Relaxed point defects in VSi2O6 (C2/c)

Each is one defect in a periodic cell, named by the atoms that it adds and removes. Nearby atoms may have rearranged, and its site needn't be the most stable one. Unless it was free, the lattice is the bulk crystal's, which may come from another functional.

One O vacancy (O71Si24V12, net moment 14 μB), relaxed in r2SCAN+U:
107
Lattice="1.8045 -8.678 -4.9834 -2.9285 13.017 -4.9758 8.3419 13.017 -9.9743" pbc="T T T"
V 6.732 18.229 -18.699
O 7.735 13.015 -17.638
O 7.139 17.963 -16.796
O 7.202 15.305 -16.428
Si 8.64 9.419 -16.295
Si 7.741 13.816 -16.215
V 5.783 16.48 -16.204
O 4.513 15.264 -16.08
O 6.809 13.02 -15.167
O 8.752 8.929 -14.78
O 4.038 13.079 -14.739
O 6.308 8.089 -14.316
O 6.221 16.744 -14.323
O 6.312 19.403 -13.995
O 6.361 10.747 -13.912
Si 7.862 8.022 -13.767
O 8.437 6.512 -13.683
V 4.948 9.545 -13.714
Si 3.079 12.261 -13.744
Si 6.86 12.263 -13.749
V 4.857 18.213 -13.727
O 3.658 10.737 -13.643
O 3.629 19.455 -13.581
O 8.381 3.772 -13.184
O 3.681 8.066 -13.169
O 8.403 12.401 -13.175
O 3.651 16.698 -13.16
O 5.899 4.438 -12.723
O 5.919 13.028 -12.683
O 7.912 8.612 -12.276
O 3.127 21.65 -12.271
O 3.127 12.826 -12.245
O 5.308 17.916 -11.862
O 5.403 9.303 -11.825
O 5.424 6.637 -11.394
O 5.494 15.296 -11.409
Si 5.926 5.123 -11.274
Si 1.215 9.438 -11.255
Si 6.946 9.39 -11.262
Si 5.967 13.767 -11.261
Si 6.887 0.709 -11.233
Si 2.123 5.189 -11.201
V 4.022 7.831 -11.193
Si 2.229 13.618 -11.176
V 4.029 16.415 -11.206
O 7.549 10.906 -11.119
O 2.675 6.71 -11.026
O 2.843 15.107 -10.971
O 7.472 4.971 -10.701
O 2.753 9.357 -10.654
O 7.505 13.582 -10.668
O 2.786 17.904 -10.7
O 0.353 8.438 -10.318
O 5.017 4.305 -10.217
O 4.997 13.013 -10.215
O 2.205 4.476 -9.763
O 7.027 8.749 -9.793
O 2.157 12.809 -9.766
O 4.535 8.099 -9.368
O 4.464 -0.641 -9.329
O -0.253 3.7 -9.338
O 4.585 2.027 -8.99
O 4.53 10.787 -8.867
V 3.136 0.901 -8.767
Si 5.049 3.548 -8.798
Si 1.279 3.624 -8.76
O -0.186 6.365 -8.833
Si 0.377 7.865 -8.82
Si 6.051 7.991 -8.763
Si 5.022 12.296 -8.772
Si 0.326 16.657 -8.768
O 1.87 2.099 -8.659
V 3.178 9.498 -8.733
Si 1.131 12.323 -8.618
O 1.883 -0.622 -8.201
O 1.899 7.982 -8.207
O 1.316 10.752 -8.103
O -0.503 8.838 -7.852
O 4.162 -4.128 -7.788
O 4.111 4.314 -7.732
O 1.287 4.23 -7.279
O 1.317 13.19 -7.28
Si 0.182 10.039 -7.007
O 3.65 0.675 -6.858
O 3.546 9.26 -6.769
O -1.219 13.715 -6.779
O 0.653 -1.999 -6.497
O -0.908 11.082 -6.491
O 3.69 6.591 -6.438
Si 0.342 5.048 -6.264
Si 4.171 5.068 -6.307
O 3.538 -2.108 -6.221
V 2.332 -0.692 -6.236
V 2.24 7.755 -6.238
O 0.948 6.559 -6.12
O 1.039 9.343 -5.795
O 0.944 0.703 -5.682
O 3.231 4.282 -5.263
O 0.378 4.391 -4.8
O 2.553 -0.507 -4.217
O 2.678 2.148 -3.852
Si -0.582 3.609 -3.778
V 1.291 0.93 -3.707
O -0.056 2.086 -3.606
Si -1.419 7.454 -3.019
O -0.524 4.276 -2.316
V 0.449 -0.887 -1.258

One V vacancy (O72Si24V11, net moment 7 μB), relaxed in r2SCAN+U:
107
Lattice="1.8045 -8.678 -4.9834 -2.9285 13.017 -4.9758 8.3419 13.017 -9.9743" pbc="T T T"
O 7.731 13.166 -17.654
O 6.919 17.935 -16.602
O 7.239 15.355 -16.355
Si 8.646 9.476 -16.259
V 5.93 16.52 -16.336
Si 7.779 13.811 -16.18
O 4.56 15.306 -15.908
O 6.803 13.125 -15.098
O 8.738 8.816 -14.798
O 4.085 13.022 -14.739
O 6.252 8.147 -14.46
O 8.169 6.282 -14.411
O 6.26 16.8 -14.29
Si 7.81 7.782 -13.963
O 6.223 19.556 -13.908
O 6.207 10.977 -13.771
V 4.985 18.292 -13.78
V 5.014 9.684 -13.743
Si 3.126 12.305 -13.667
Si 6.827 12.516 -13.595
O 3.553 10.769 -13.485
O 3.564 19.449 -13.521
O 3.685 8.132 -13.131
O 3.58 16.799 -13.093
O 8.299 3.485 -13.039
O 5.886 4.386 -12.675
O 6.018 13.379 -12.51
O 7.816 8.209 -12.392
O 3.133 21.758 -12.303
O 3.152 13.043 -12.239
O 5.447 9.253 -11.848
O 5.311 17.971 -11.838
O 5.195 15.331 -11.458
O 5.4 6.581 -11.39
Si 7.013 9.177 -11.348
O 7.654 10.694 -11.283
V 3.969 16.451 -11.283
Si 6.957 0.79 -11.178
Si 2.193 5.059 -11.212
Si 5.9 5.057 -11.214
V 4.078 7.798 -11.245
Si 2.159 13.728 -11.183
O 2.775 6.558 -11.064
Si 1.09 9.196 -11.113
O 2.631 15.318 -11.043
Si 6.124 13.95 -10.876
O 7.682 13.353 -10.786
O 7.434 4.929 -10.636
O 2.671 9.213 -10.58
O 2.72 18.015 -10.627
O 4.943 4.302 -10.165
O 5.093 12.891 -10.183
O 0.336 8.153 -10.097
O 7.006 8.638 -9.836
O 2.183 4.391 -9.74
O 2.221 13.026 -9.746
O -0.184 3.349 -9.438
O 4.508 -0.559 -9.285
O 4.486 8.104 -9.332
O 4.412 10.76 -8.897
O -0.082 15.061 -8.913
O 4.532 2.087 -8.779
V 3.164 9.563 -8.755
Si 1.259 3.551 -8.728
Si 4.96 3.62 -8.713
Si 6.02 7.953 -8.736
Si 1.249 12.229 -8.705
Si 5.018 12.263 -8.718
Si 0.333 16.598 -8.699
V 3.14 0.845 -8.644
O 1.907 2.058 -8.523
Si 0.376 7.722 -8.537
O 1.724 10.707 -8.544
O 1.849 -0.644 -8.152
O 0.055 6.208 -8.125
O 1.937 8.077 -8.016
O 4.037 4.45 -7.663
O -0.568 8.715 -7.686
O 4.066 -4.422 -7.632
O 1.153 4.149 -7.251
O 1.321 12.936 -7.263
O 3.564 0.493 -6.786
O 3.597 9.321 -6.751
O -1.15 13.658 -6.819
Si 0.204 5.305 -6.589
O -0.979 11.008 -6.551
O 3.649 6.676 -6.323
Si -0.496 9.496 -6.284
O 3.381 -2.341 -6.205
Si 4.103 5.103 -6.198
V 2.328 7.841 -6.178
O 0.725 -1.976 -6.104
V 2.17 -0.946 -6.123
O 1.084 6.698 -6.028
O 0.969 0.677 -5.65
O 1.03 9.309 -5.657
O -1.474 8.761 -5.204
O 3.165 4.354 -5.144
O 0.307 4.721 -4.952
O 2.639 -0.593 -4.321
Si -0.491 3.852 -3.874
Si -1.488 8.039 -3.761
V 1.318 1.008 -3.685
O 0.146 2.321 -3.691
O 0.068 -0.542 -3.17
O -0.492 4.453 -2.36
V 0.432 -0.966 -1.186
